Relaxed structures: P63/mcm Ti5Si3(10-10) on Pbcn MgNb2O6(110)

2 cells of Ti5Si3(10-10) on 1 of MgNb2O6(110), with [0001] along [001]; the film is strained by +2.5% and −1.8% in the plane and −0.6% along its normal. The learned potential PET-MAD placed the film on the substrate, for up to three pairs of terminations. DFT then relaxed up to 6 Å on each side of the interface, with the rest of the substrate held and the rest of the film rigid, and the same atoms of each slab alone.

The interface (16 Mg, 32 Nb, 96 O, 24 Si and 40 Ti atoms), relaxed in r2SCAN+rVV10:
208
Lattice="5.0143 0 0 0 15.2552 0 0 0 46.08" pbc="T T F"
O 2.719 7.201 6.675
O 4.798 14.829 6.679
O 2.227 4.465 7.434
O 0.282 12.093 7.43
O 2.836 1.592 7.556
Nb 3.44 5.854 7.621
O 4.68 9.217 7.557
Nb 4.08 13.479 7.622
Mg 1.293 0.384 7.653
Mg 1.21 8.012 7.651
O 0.294 6.285 7.958
O 2.212 13.914 7.958
O 4.566 3.9 8.518
O 2.956 11.528 8.512
Nb 3.636 2.23 9.001
Nb 3.883 9.858 9.002
O 0.297 1.298 9.119
O 2.208 8.926 9.117
Nb 1.12 4.806 9.21
Nb 1.387 12.434 9.21
O 2.741 6.151 9.336
O 4.78 13.774 9.337
O 2.072 3.257 9.872
O 0.435 10.887 9.87
O 2.79 0.79 10.209
O 4.729 8.421 10.212
O 0.438 5.556 10.734
O 2.07 13.183 10.733
Nb 1.197 1.511 11.031
Mg 3.782 6.717 11.004
Nb 1.309 9.139 11.03
Mg 3.74 14.344 11.003
O 4.579 2.722 11.136
O 2.942 10.354 11.134
O 0.429 0.021 11.681
O 2.079 7.651 11.681
O 2.961 5.082 12.025
O 4.561 12.709 12.026
O 2.104 2.35 12.529
O 0.403 9.977 12.529
Nb 3.751 3.592 12.654
Mg 1.254 6.005 12.7
Nb 3.771 11.22 12.654
Mg 1.254 13.633 12.7
O 4.572 7.154 12.846
O 2.949 14.782 12.846
O 0.36 4.271 13.41
O 2.147 11.899 13.41
O 4.611 1.827 13.831
O 2.911 9.454 13.831
Nb 3.751 0.152 14.335
Nb 3.771 7.779 14.335
O 2.147 6.766 14.412
O 0.36 14.394 14.412
O 2.867 3.824 14.523
O 4.654 11.452 14.523
Nb 1.244 2.811 14.6
Nb 1.264 10.439 14.6
O 2.104 1.136 15.104
O 0.403 8.764 15.104
O 4.654 6.319 15.525
O 2.867 13.947 15.525
O 0.442 3.436 16.089
O 2.065 11.064 16.089
Mg 3.761 4.586 16.235
Mg 3.761 12.213 16.235
Nb 1.264 6.998 16.281
Nb 1.244 14.626 16.281
O 4.611 0.613 16.407
O 2.911 8.241 16.407
O 2.065 5.516 16.925
O 0.442 13.144 16.925
O 2.949 2.956 17.286
O 4.572 10.584 17.286
O 2.104 0.232 17.804
O 0.403 7.859 17.804
Nb 3.751 1.474 17.929
Nb 3.771 9.102 17.929
Mg 1.254 3.887 17.975
Mg 1.254 11.514 17.975
O 4.572 5.036 18.121
O 2.949 12.664 18.121
O 0.36 2.153 18.685
O 2.147 9.781 18.685
O 2.911 7.336 19.106
O 4.611 14.964 19.106
Nb 3.771 5.661 19.61
Nb 3.751 13.289 19.61
O 2.147 4.648 19.687
O 0.36 12.276 19.687
O 2.867 1.706 19.798
O 4.654 9.334 19.798
Nb 1.244 0.693 19.875
Nb 1.264 8.321 19.875
O 0.403 6.646 20.379
O 2.104 14.273 20.379
O 4.654 4.201 20.8
O 2.867 11.829 20.8
O 0.442 1.318 21.364
O 2.065 8.946 21.364
Mg 3.761 2.467 21.51
Mg 3.761 10.095 21.51
Nb 1.264 4.88 21.556
Nb 1.244 12.508 21.556
O 2.911 6.123 21.682
O 4.611 13.75 21.682
O 2.073 3.408 22.183
O 0.435 11.035 22.183
O 2.921 0.853 22.529
O 4.601 8.48 22.529
O 0.443 5.749 23.101
O 2.065 13.377 23.101
Nb 3.788 7.004 23.166
Nb 3.734 14.632 23.166
Mg 1.242 1.802 23.271
Mg 1.266 9.43 23.271
O 4.588 2.965 23.466
O 2.936 10.592 23.467
O 0.26 0.115 24.05
O 2.248 7.743 24.049
O 2.945 5.281 24.44
O 4.578 12.909 24.441
O 2.152 2.64 24.892
O 0.357 10.267 24.894
Nb 3.764 3.538 24.979
O 4.701 7.22 24.976
Nb 3.76 11.165 24.979
O 2.822 14.847 24.976
Nb 1.287 6.181 25.114
Nb 1.223 13.808 25.113
O 0.437 4.643 25.879
O 2.074 12.271 25.88
O 4.609 2.159 26.217
O 2.917 9.786 26.218
Mg 3.951 0.303 26.348
Mg 3.575 7.93 26.35
O 1.912 6.842 26.773
O 0.599 14.469 26.773
Nb 1.336 3.006 26.916
Nb 1.175 10.634 26.917
O 2.375 1.277 27.114
O 3.144 4.097 27.116
O 0.137 8.904 27.115
O 4.381 11.725 27.119
Ti 3.78 2.305 28.285
Ti 3.747 9.932 28.285
Ti 1.282 0.36 28.4
Ti 1.232 7.988 28.4
Ti 2.449 5.04 28.746
Ti 4.924 4.972 28.694
Ti 2.607 12.598 28.691
Ti 0.068 12.669 28.747
Si 3.783 7.337 29.258
Si 3.746 14.965 29.257
Si 1.157 2.828 29.407
Si 1.357 10.456 29.407
Si 3.763 3.567 30.6
Si 1.182 6.523 30.563
Si 3.768 11.195 30.6
Si 1.336 14.151 30.563
Ti 2.502 1.237 30.97
Ti 5.013 1.194 31.018
Ti 2.518 8.822 31.017
Ti 0.014 8.864 30.971
Ti 1.241 4.168 31.603
Ti 3.715 5.983 31.553
Ti 1.276 11.796 31.603
Ti 3.816 13.611 31.553
Si 3.75 0.398 33.131
Si 1.27 2.08 33.127
Ti 3.769 3.109 33.115
Ti 1.263 6.996 33.102
Si 3.78 8.025 33.131
Si 1.247 9.707 33.127
Ti 3.763 10.736 33.115
Ti 1.253 14.623 33.102
Ti 1.261 4.125 34.712
Ti 3.763 5.981 34.716
Ti 1.261 11.752 34.712
Ti 3.763 13.608 34.716
Ti 0.005 1.239 35.259
Ti 2.511 1.24 35.259
Ti 0.005 8.866 35.259
Ti 2.511 8.867 35.259
Si 3.768 3.539 35.634
Si 1.258 6.565 35.633
Si 3.768 11.166 35.634
Si 1.258 14.193 35.633
Si 1.257 2.736 37.008
Si 3.765 7.37 37.009
Si 1.257 10.364 37.008
Si 3.765 14.997 37.009
Ti 0.005 5.054 37.372
Ti 2.511 5.053 37.368
Ti 0.005 12.681 37.372
Ti 2.511 12.681 37.368
Ti 1.258 0.286 37.942
Ti 3.765 2.192 37.943
Ti 1.258 7.913 37.942
Ti 3.765 9.82 37.943
Ti 1.252 3.277 39.431
Ti 3.765 6.835 39.431
Ti 1.252 10.904 39.431
Ti 3.765 14.463 39.431
Si 3.759 4.202 39.506
Si 1.26 5.91 39.506
Si 3.759 11.829 39.506
Si 1.26 13.537 39.506

The slab of Pbcn MgNb2O6(110) alone (16 Mg, 32 Nb and 96 O atoms), relaxed in r2SCAN+rVV10:
144
Lattice="5.0143 0 0 0 15.2552 0 0 0 34.56" pbc="T T F"
O 2.719 7.201 6.848
O 4.798 14.829 6.852
O 2.227 4.465 7.608
O 0.282 12.093 7.603
O 2.836 1.592 7.729
O 4.68 9.217 7.73
Mg 1.293 0.384 7.827
Nb 3.44 5.854 7.795
Mg 1.21 8.012 7.824
Nb 4.08 13.479 7.795
O 0.294 6.285 8.132
O 2.212 13.914 8.131
O 4.566 3.9 8.691
O 2.956 11.528 8.685
Nb 3.636 2.23 9.174
Nb 3.883 9.858 9.175
O 0.297 1.298 9.292
O 2.208 8.926 9.291
Nb 1.12 4.806 9.384
Nb 1.387 12.434 9.383
O 2.741 6.151 9.509
O 4.78 13.774 9.51
O 2.072 3.257 10.045
O 0.435 10.887 10.043
O 2.79 0.79 10.382
O 4.729 8.421 10.385
O 0.438 5.556 10.907
O 2.07 13.183 10.906
Nb 1.197 1.511 11.204
Mg 3.782 6.717 11.177
Nb 1.309 9.139 11.204
Mg 3.74 14.344 11.176
O 4.579 2.722 11.309
O 2.942 10.354 11.307
O 0.429 0.021 11.854
O 2.079 7.651 11.854
O 2.961 5.082 12.198
O 4.561 12.709 12.199
O 2.104 2.35 12.702
O 0.403 9.977 12.702
Nb 3.751 3.592 12.828
Nb 3.771 11.22 12.828
Mg 1.254 6.005 12.874
Mg 1.254 13.633 12.874
O 4.572 7.154 13.019
O 2.949 14.782 13.019
O 0.36 4.271 13.584
O 2.147 11.899 13.584
O 4.611 1.827 14.005
O 2.911 9.454 14.005
Nb 3.751 0.152 14.509
Nb 3.771 7.779 14.509
O 2.147 6.766 14.585
O 0.36 14.394 14.585
O 2.867 3.824 14.697
O 4.654 11.452 14.697
Nb 1.244 2.811 14.773
Nb 1.264 10.439 14.773
O 2.104 1.136 15.277
O 0.403 8.764 15.277
O 4.654 6.319 15.698
O 2.867 13.947 15.698
O 0.442 3.436 16.263
O 2.065 11.064 16.263
Mg 3.761 4.586 16.408
Mg 3.761 12.213 16.408
Nb 1.264 6.998 16.454
Nb 1.244 14.626 16.454
O 4.611 0.613 16.58
O 2.911 8.241 16.58
O 2.065 5.516 17.098
O 0.442 13.144 17.098
O 2.949 2.956 17.459
O 4.572 10.584 17.459
O 2.104 0.232 17.977
O 0.403 7.859 17.977
Nb 3.751 1.474 18.103
Mg 1.254 3.887 18.149
Nb 3.771 9.102 18.103
Mg 1.254 11.514 18.149
O 4.572 5.036 18.294
O 2.949 12.664 18.294
O 0.36 2.153 18.859
O 2.147 9.781 18.859
O 2.911 7.336 19.28
O 4.611 14.964 19.28
Nb 3.771 5.661 19.784
Nb 3.751 13.289 19.784
O 2.147 4.648 19.86
O 0.36 12.276 19.86
Nb 1.244 0.693 20.048
O 2.867 1.706 19.971
Nb 1.264 8.321 20.048
O 4.654 9.334 19.971
O 0.403 6.646 20.552
O 2.104 14.273 20.552
O 4.654 4.201 20.973
O 2.867 11.829 20.973
O 0.442 1.318 21.538
O 2.065 8.946 21.538
Mg 3.761 2.467 21.683
Nb 1.264 4.88 21.729
Mg 3.761 10.095 21.683
Nb 1.244 12.508 21.729
O 2.911 6.123 21.855
O 4.611 13.75 21.855
O 2.056 3.394 22.361
O 0.452 11.021 22.362
O 2.935 0.819 22.705
O 4.587 8.447 22.705
O 0.431 5.741 23.256
O 2.077 13.369 23.255
Mg 1.231 1.752 23.389
Nb 3.818 6.958 23.36
Mg 1.276 9.379 23.389
Nb 3.704 14.586 23.36
O 4.579 2.926 23.645
O 2.943 10.553 23.645
O 0.289 0.048 24.17
O 2.219 7.676 24.17
O 2.942 5.216 24.516
O 4.58 12.843 24.516
O 2.273 2.336 25.057
O 0.236 9.963 25.058
Nb 3.889 3.653 25.175
Nb 3.635 11.28 25.175
O 4.717 7.176 25.261
O 2.806 14.803 25.261
Nb 1.377 6.228 25.386
Nb 1.132 13.855 25.386
O 0.449 4.564 25.885
O 2.06 12.191 25.886
O 4.724 2.176 26.398
O 2.799 9.803 26.398
Mg 3.803 0.461 26.725
Mg 3.72 8.089 26.725
Nb 1.569 2.639 26.779
O 2.173 6.879 26.827
Nb 0.94 10.267 26.78
O 0.336 14.506 26.827
O 2.803 4.01 26.955
O 4.721 11.639 26.955
O 2.291 1.278 27.697
O 0.219 8.906 27.698

The strained slab of P63/mcm Ti5Si3(10-10) alone (24 Si and 40 Ti atoms), relaxed in r2SCAN+rVV10:
64
Lattice="5.0143 0 0 0 15.2552 0 0 0 24" pbc="T T F"
Ti 1.259 0.247 6.494
Ti 3.767 2.303 6.494
Ti 1.26 7.874 6.494
Ti 3.768 9.931 6.494
Ti 0.006 5.088 6.93
Ti 2.513 5.088 6.931
Ti 0.006 12.716 6.932
Ti 2.514 12.716 6.93
Si 1.26 2.777 7.042
Si 3.767 7.4 7.045
Si 1.26 10.404 7.043
Si 3.766 15.028 7.045
Si 3.767 3.616 8.678
Si 1.26 6.561 8.678
Si 3.766 11.244 8.678
Si 1.26 14.188 8.678
Ti 0.006 1.274 8.921
Ti 2.513 1.275 8.921
Ti 0.006 8.902 8.921
Ti 2.513 8.902 8.921
Ti 1.26 4.125 9.52
Ti 3.767 6.052 9.522
Ti 1.259 11.752 9.52
Ti 3.767 13.68 9.522
Si 3.766 0.446 11.106
Si 1.26 2.104 11.105
Ti 3.767 3.124 11.131
Ti 1.259 7.054 11.131
Si 3.767 8.073 11.107
Si 1.26 9.732 11.105
Ti 3.767 10.752 11.131
Ti 1.259 14.681 11.131
Ti 1.262 4.162 12.703
Ti 3.765 6.018 12.707
Ti 1.262 11.789 12.703
Ti 3.765 13.645 12.707
Ti 0.007 1.276 13.25
Ti 2.513 1.277 13.25
Ti 0.007 8.903 13.25
Ti 2.513 8.904 13.25
Si 3.77 3.576 13.625
Si 1.26 6.602 13.623
Si 3.77 11.203 13.625
Si 1.26 14.23 13.623
Si 1.258 2.773 14.998
Si 3.767 7.407 15
Si 1.258 10.401 14.998
Si 3.767 15.034 15
Ti 0.006 5.091 15.363
Ti 2.513 5.09 15.359
Ti 0.006 12.718 15.363
Ti 2.513 12.718 15.359
Ti 1.26 0.323 15.933
Ti 3.766 2.229 15.934
Ti 1.26 7.95 15.933
Ti 3.766 9.857 15.934
Ti 1.254 3.314 17.422
Ti 3.767 6.872 17.422
Ti 1.254 10.941 17.422
Ti 3.767 14.5 17.422
Si 3.761 4.239 17.497
Si 1.262 5.947 17.497
Si 3.761 11.866 17.497
Si 1.262 13.574 17.497

The interface (16 Mg, 32 Nb, 96 O, 24 Si and 40 Ti atoms), relaxed in r2SCAN+rVV10:
208
Lattice="5.0143 0 0 0 15.2552 0 0 0 46.08" pbc="T T F"
O 2.719 7.201 6.64
O 4.798 14.829 6.644
O 2.227 4.465 7.4
O 0.282 12.093 7.395
O 2.836 1.592 7.521
O 4.68 9.217 7.522
Mg 1.293 0.384 7.619
Nb 3.44 5.854 7.586
Mg 1.21 8.012 7.616
Nb 4.08 13.479 7.587
O 0.294 6.285 7.923
O 2.212 13.914 7.923
O 4.566 3.9 8.483
O 2.956 11.528 8.477
Nb 3.636 2.23 8.966
Nb 3.883 9.858 8.967
O 0.297 1.298 9.084
O 2.208 8.926 9.083
Nb 1.12 4.806 9.176
Nb 1.387 12.434 9.175
O 2.741 6.151 9.301
O 4.78 13.774 9.302
O 2.072 3.257 9.837
O 0.435 10.887 9.835
O 2.79 0.79 10.174
O 4.729 8.421 10.177
O 0.438 5.556 10.699
O 2.07 13.183 10.698
Nb 1.197 1.511 10.996
Mg 3.782 6.717 10.969
Nb 1.309 9.139 10.996
Mg 3.74 14.344 10.968
O 4.579 2.722 11.101
O 2.942 10.354 11.099
O 0.429 0.021 11.646
O 2.079 7.651 11.646
O 2.961 5.082 11.99
O 4.561 12.709 11.991
O 2.104 2.35 12.494
O 0.403 9.977 12.494
Nb 3.751 3.592 12.62
Nb 3.771 11.22 12.62
Mg 1.254 6.005 12.666
Mg 1.254 13.633 12.666
O 4.572 7.154 12.811
O 2.949 14.782 12.811
O 0.36 4.271 13.376
O 2.147 11.899 13.376
O 4.611 1.827 13.797
O 2.911 9.454 13.797
Nb 3.751 0.152 14.301
Nb 3.771 7.779 14.301
O 2.147 6.766 14.377
O 0.36 14.394 14.377
O 2.867 3.824 14.488
O 4.654 11.452 14.488
Nb 1.244 2.811 14.565
Nb 1.264 10.439 14.565
O 2.104 1.136 15.069
O 0.403 8.764 15.069
O 4.654 6.319 15.49
O 2.867 13.947 15.49
O 0.442 3.436 16.055
O 2.065 11.064 16.055
Mg 3.761 4.586 16.2
Nb 1.264 6.998 16.246
Mg 3.761 12.213 16.2
Nb 1.244 14.626 16.246
O 4.611 0.613 16.372
O 2.911 8.241 16.372
O 2.065 5.516 16.89
O 0.442 13.144 16.89
O 2.949 2.956 17.251
O 4.572 10.584 17.251
O 2.104 0.232 17.769
O 0.403 7.859 17.769
Nb 3.751 1.474 17.895
Mg 1.254 3.887 17.941
Nb 3.771 9.102 17.895
Mg 1.254 11.514 17.941
O 4.572 5.036 18.086
O 2.949 12.664 18.086
O 0.36 2.153 18.651
O 2.147 9.781 18.651
O 2.911 7.336 19.072
O 4.611 14.964 19.072
Nb 3.771 5.661 19.576
Nb 3.751 13.289 19.576
O 2.147 4.648 19.652
O 0.36 12.276 19.652
Nb 1.244 0.693 19.84
O 2.867 1.706 19.763
Nb 1.264 8.321 19.84
O 4.654 9.334 19.763
O 0.403 6.646 20.344
O 2.104 14.273 20.344
O 4.654 4.201 20.765
O 2.867 11.829 20.765
O 0.442 1.318 21.33
O 2.065 8.946 21.33
Mg 3.761 2.467 21.475
Nb 1.264 4.88 21.521
Mg 3.761 10.095 21.475
Nb 1.244 12.508 21.521
O 2.911 6.123 21.647
O 4.611 13.75 21.647
O 2.066 3.412 22.183
O 0.442 11.039 22.183
O 2.932 0.849 22.491
O 4.59 8.476 22.491
O 0.41 5.769 23.049
O 2.097 13.397 23.049
Nb 3.751 7.02 23.138
Nb 3.771 14.647 23.138
Mg 1.244 1.792 23.244
Mg 1.264 9.419 23.244
O 4.559 2.889 23.446
O 2.963 10.517 23.445
O 0.352 0.078 23.924
O 2.156 7.706 23.924
O 2.864 5.253 24.318
O 4.657 12.881 24.319
Nb 3.635 3.528 24.894
Nb 3.887 11.155 24.894
O 2.134 2.412 24.987
O 4.591 7.219 24.986
O 0.374 10.04 24.986
O 2.931 14.847 24.986
Nb 1.22 6.189 25.053
Nb 1.287 13.817 25.054
O 0.403 4.569 25.585
O 2.105 12.197 25.585
O 4.49 2.304 26.378
O 3.032 9.93 26.376
Mg 3.91 0.444 26.472
Mg 3.611 8.071 26.471
O 1.777 7.172 26.569
O 0.731 14.801 26.569
O 2.882 4.162 26.762
O 4.641 11.788 26.762
Nb 1.229 3.079 26.989
Nb 1.28 10.707 26.989
O 2.382 1.774 28.342
O 0.127 9.402 28.343
Ti 3.746 3.473 28.386
Ti 3.779 11.102 28.388
Si 3.897 6.333 28.54
Ti 1.25 7.508 28.495
Si 3.627 13.96 28.54
Ti 1.259 15.134 28.494
Si 0.91 4.878 28.613
Si 1.599 12.506 28.613
Ti 1.255 2.69 29.927
Ti 1.255 10.318 29.928
Ti 3.686 0.884 29.967
Ti 3.838 8.512 29.967
Ti 2.48 5.593 30.521
Ti 0.03 13.22 30.522
Ti 4.989 5.663 30.745
Ti 2.536 13.29 30.745
Si 1.15 0.275 31.016
Si 3.753 3.317 30.975
Si 1.36 7.903 31.017
Si 3.771 10.944 30.976
Si 1.286 4.093 32.334
Si 3.67 7.144 32.337
Si 1.224 11.72 32.334
Si 3.854 14.771 32.337
Ti 2.508 1.776 32.677
Ti 5.006 1.833 32.731
Ti 0.002 9.403 32.677
Ti 2.518 9.461 32.732
Ti 3.768 4.684 33.28
Ti 1.217 6.533 33.309
Ti 3.757 12.312 33.281
Ti 1.292 14.161 33.309
Si 1.254 0.974 34.853
Si 3.763 2.636 34.852
Ti 1.258 3.689 34.853
Ti 3.76 7.548 34.853
Si 1.254 8.601 34.853
Si 3.763 10.264 34.852
Ti 1.258 11.317 34.853
Ti 3.76 15.176 34.853
Ti 3.763 4.675 36.422
Ti 1.255 6.558 36.418
Ti 3.763 12.303 36.422
Ti 1.255 14.185 36.418
Ti 0.002 1.806 37.02
Ti 2.509 1.804 37.021
Ti 0.002 9.433 37.02
Ti 2.509 9.432 37.021
Si 1.257 4.138 37.312
Si 3.763 7.098 37.311
Si 1.257 11.766 37.312
Si 3.763 14.725 37.311
Si 1.255 0.301 38.831
Si 3.764 3.304 38.839
Si 1.255 7.929 38.831
Si 3.764 10.932 38.839
Ti 0 5.618 39.058
Ti 2.509 5.618 39.06
Ti 0 13.246 39.058
Ti 2.509 13.246 39.06
Ti 3.761 0.807 39.486
Ti 1.257 2.801 39.486
Ti 3.761 8.435 39.486
Ti 1.257 10.428 39.486

The strained slab of P63/mcm Ti5Si3(10-10) alone (24 Si and 40 Ti atoms), relaxed in r2SCAN+rVV10:
64
Lattice="5.0143 0 0 0 15.2552 0 0 0 25.6" pbc="T T F"
Si 1.096 4.838 7.262
Si 3.926 6.449 7.261
Si 1.419 12.467 7.262
Si 3.603 14.076 7.261
Ti 3.635 3.826 7.355
Ti 1.387 7.463 7.354
Ti 3.894 11.453 7.355
Ti 1.129 15.092 7.354
Ti 3.717 0.865 8.854
Ti 1.209 2.794 8.854
Ti 3.813 8.493 8.854
Ti 1.306 10.421 8.853
Ti 2.511 5.643 9.37
Ti 0.004 13.271 9.37
Ti 0.004 5.643 9.468
Ti 2.512 13.271 9.468
Si 1.216 0.339 9.79
Si 3.722 3.32 9.79
Si 1.299 7.966 9.79
Si 3.807 10.948 9.79
Si 1.283 4.138 11.164
Si 3.741 7.148 11.164
Si 1.234 11.765 11.164
Si 3.789 14.776 11.164
Ti 2.502 1.815 11.532
Ti 5.009 1.843 11.531
Ti 0.014 9.443 11.531
Ti 2.521 9.47 11.532
Ti 3.77 4.717 12.104
Ti 1.253 6.569 12.102
Ti 3.761 12.345 12.104
Ti 1.262 14.197 12.102
Si 1.257 0.997 13.675
Si 3.766 2.66 13.675
Ti 1.26 3.713 13.676
Ti 3.763 7.572 13.675
Si 1.257 8.625 13.675
Si 3.766 10.287 13.675
Ti 1.26 11.341 13.676
Ti 3.763 15.2 13.675
Ti 3.766 4.699 15.245
Ti 1.258 6.581 15.241
Ti 3.766 12.326 15.245
Ti 1.258 14.209 15.241
Ti 0.004 1.829 15.842
Ti 2.512 1.828 15.844
Ti 0.004 9.457 15.842
Ti 2.512 9.456 15.844
Si 1.26 4.162 16.134
Si 3.766 7.121 16.133
Si 1.26 11.789 16.134
Si 3.766 14.749 16.133
Si 1.258 0.325 17.653
Si 3.767 3.328 17.661
Si 1.258 7.952 17.653
Si 3.767 10.956 17.661
Ti 0.003 5.642 17.88
Ti 2.512 5.642 17.882
Ti 0.003 13.27 17.88
Ti 2.512 13.27 17.882
Ti 3.764 0.831 18.308
Ti 1.26 2.824 18.308
Ti 3.764 8.458 18.308
Ti 1.26 10.452 18.308

The interface (16 Mg, 32 Nb, 96 O, 24 Si and 40 Ti atoms), relaxed in r2SCAN+rVV10:
208
Lattice="5.0143 0 0 0 15.2552 0 0 0 48" pbc="T T F"
O 2.719 7.201 7.435
O 4.798 14.829 7.439
O 2.227 4.465 8.194
O 0.282 12.093 8.19
O 2.836 1.592 8.316
O 4.68 9.217 8.317
Mg 1.293 0.384 8.413
Nb 3.44 5.854 8.381
Mg 1.21 8.012 8.411
Nb 4.08 13.479 8.382
O 0.294 6.285 8.718
O 2.212 13.914 8.717
O 4.566 3.9 9.278
O 2.956 11.528 9.272
Nb 3.636 2.23 9.761
Nb 3.883 9.858 9.762
O 0.297 1.298 9.879
O 2.208 8.926 9.877
Nb 1.12 4.806 9.97
Nb 1.387 12.434 9.969
O 2.741 6.151 10.095
O 4.78 13.774 10.097
O 2.072 3.257 10.632
O 0.435 10.887 10.63
O 2.79 0.79 10.968
O 4.729 8.421 10.972
O 0.438 5.556 11.494
O 2.07 13.183 11.492
Nb 1.197 1.511 11.791
Mg 3.782 6.717 11.764
Nb 1.309 9.139 11.79
Mg 3.74 14.344 11.763
O 4.579 2.722 11.896
O 2.942 10.354 11.894
O 0.429 0.021 12.441
O 2.079 7.651 12.441
O 2.961 5.082 12.785
O 4.561 12.709 12.786
O 2.104 2.35 13.288
O 0.403 9.977 13.288
Nb 3.751 3.592 13.414
Nb 3.771 11.22 13.414
Mg 1.254 6.005 13.46
Mg 1.254 13.633 13.46
O 4.572 7.154 13.606
O 2.949 14.782 13.606
O 0.36 4.271 14.17
O 2.147 11.899 14.17
O 4.611 1.827 14.591
O 2.911 9.454 14.591
Nb 3.751 0.152 15.095
Nb 3.771 7.779 15.095
O 2.147 6.766 15.172
O 0.36 14.394 15.172
O 2.867 3.824 15.283
O 4.654 11.452 15.283
Nb 1.244 2.811 15.36
Nb 1.264 10.439 15.36
O 2.104 1.136 15.864
O 0.403 8.764 15.864
O 4.654 6.319 16.285
O 2.867 13.947 16.285
O 0.442 3.436 16.849
O 2.065 11.064 16.849
Mg 3.761 4.586 16.995
Nb 1.264 6.998 17.041
Mg 3.761 12.213 16.995
Nb 1.244 14.626 17.041
O 4.611 0.613 17.167
O 2.911 8.241 17.167
O 2.065 5.516 17.684
O 0.442 13.144 17.684
O 2.949 2.956 18.046
O 4.572 10.584 18.046
O 2.104 0.232 18.564
O 0.403 7.859 18.564
Nb 3.751 1.474 18.689
Mg 1.254 3.887 18.735
Nb 3.771 9.102 18.689
Mg 1.254 11.514 18.735
O 4.572 5.036 18.881
O 2.949 12.664 18.881
O 0.36 2.153 19.445
O 2.147 9.781 19.445
O 2.911 7.336 19.866
O 4.611 14.964 19.866
O 2.147 4.648 20.447
Nb 3.771 5.661 20.37
O 0.36 12.276 20.447
Nb 3.751 13.289 20.37
Nb 1.244 0.693 20.635
O 2.867 1.706 20.558
Nb 1.264 8.321 20.635
O 4.654 9.334 20.558
O 0.403 6.646 21.139
O 2.104 14.273 21.139
O 4.654 4.201 21.56
O 2.867 11.829 21.56
O 0.442 1.318 22.124
O 2.065 8.946 22.124
Mg 3.761 2.467 22.27
Nb 1.264 4.88 22.316
Mg 3.761 10.095 22.27
Nb 1.244 12.508 22.316
O 2.911 6.123 22.442
O 4.611 13.75 22.442
O 2.078 3.416 22.994
O 0.424 11.048 22.989
O 2.898 0.848 23.339
O 4.633 8.474 23.343
O 0.407 5.732 23.783
O 2.091 13.371 23.79
Nb 3.888 6.924 23.911
Nb 3.641 14.553 23.907
Mg 1.25 1.799 24.091
O 4.601 2.976 24.146
Mg 1.26 9.422 24.108
O 2.903 10.631 24.085
O 0.018 0.176 25.021
O 2.538 7.788 25.047
O 2.97 5.371 25.114
O 4.558 12.999 25.108
Nb 3.889 3.724 25.634
Nb 3.598 11.338 25.592
O 2.351 2.491 25.8
O 0.128 10.132 25.78
O 2.501 14.794 25.813
O 0.097 7.188 25.862
Nb 0.906 13.908 26.284
O 0.493 4.656 26.36
Nb 1.681 6.295 26.363
O 2.001 12.265 26.369
Mg 3.685 0.851 26.58
Mg 3.972 8.535 26.632
O 2.756 10.007 26.758
O 4.704 2.431 26.89
O 2.738 4.618 27.522
O 4.753 12.281 27.511
Nb 1.348 3.142 27.592
O 2.649 7.335 27.692
Nb 1.133 10.686 27.658
O 0.055 14.977 27.695
O 2.56 1.105 28.205
O 0.101 8.989 28.354
Si 0.286 5.24 29.214
Si 0.113 12.598 29.193
Ti 3.912 7.564 29.423
Ti 1.417 7.665 29.368
Ti 1.338 15.148 29.421
Si 2.687 9.966 29.534
Ti 3.866 15.08 29.479
Si 2.774 2.246 29.55
Ti 2.806 4.691 29.642
Ti 2.525 12.328 30.044
Ti 0.151 10.268 30.329
Ti 0.281 2.885 30.401
Si 2.665 6.54 31.562
Si 0.158 0.578 31.681
Ti 0.146 5.529 31.728
Si 0.139 8.158 31.694
Ti 0.044 13.178 31.66
Si 2.556 14.223 31.655
Ti 2.653 1.575 31.815
Ti 2.642 9.178 31.8
Ti 2.629 4.444 33.169
Ti 2.612 12.087 33.223
Ti 0.129 2.583 33.328
Ti 0.121 10.196 33.322
Ti 1.391 7.305 33.814
Ti 3.889 7.319 33.826
Ti 3.88 14.961 33.827
Ti 1.372 14.962 33.856
Si 2.631 2.008 34.222
Si 0.12 5.027 34.22
Si 2.631 9.635 34.222
Si 0.12 12.655 34.22
Si 0.121 1.215 35.595
Si 2.629 5.821 35.596
Si 0.121 8.843 35.595
Si 2.629 13.448 35.596
Ti 1.375 3.519 35.964
Ti 3.883 3.519 35.964
Ti 1.375 11.146 35.964
Ti 3.883 11.146 35.964
Ti 2.628 0.631 36.522
Ti 0.12 6.405 36.523
Ti 2.628 8.259 36.522
Ti 0.12 14.032 36.523
Ti 0.12 1.631 38.07
Si 2.628 2.668 38.104
Si 0.121 4.368 38.102
Ti 2.629 5.407 38.071
Ti 0.12 9.259 38.07
Si 2.628 10.296 38.104
Si 0.121 11.996 38.102
Ti 2.629 13.035 38.071
Ti 2.628 0.662 39.72
Ti 0.124 6.375 39.717
Ti 2.628 8.29 39.72
Ti 0.124 14.003 39.717
Ti 1.369 3.519 40.235
Ti 3.884 3.522 40.236
Ti 1.369 11.146 40.235
Ti 3.884 11.149 40.236
Si 0.119 1.219 40.589
Si 2.627 5.82 40.59
Si 0.119 8.846 40.589
Si 2.627 13.448 40.59
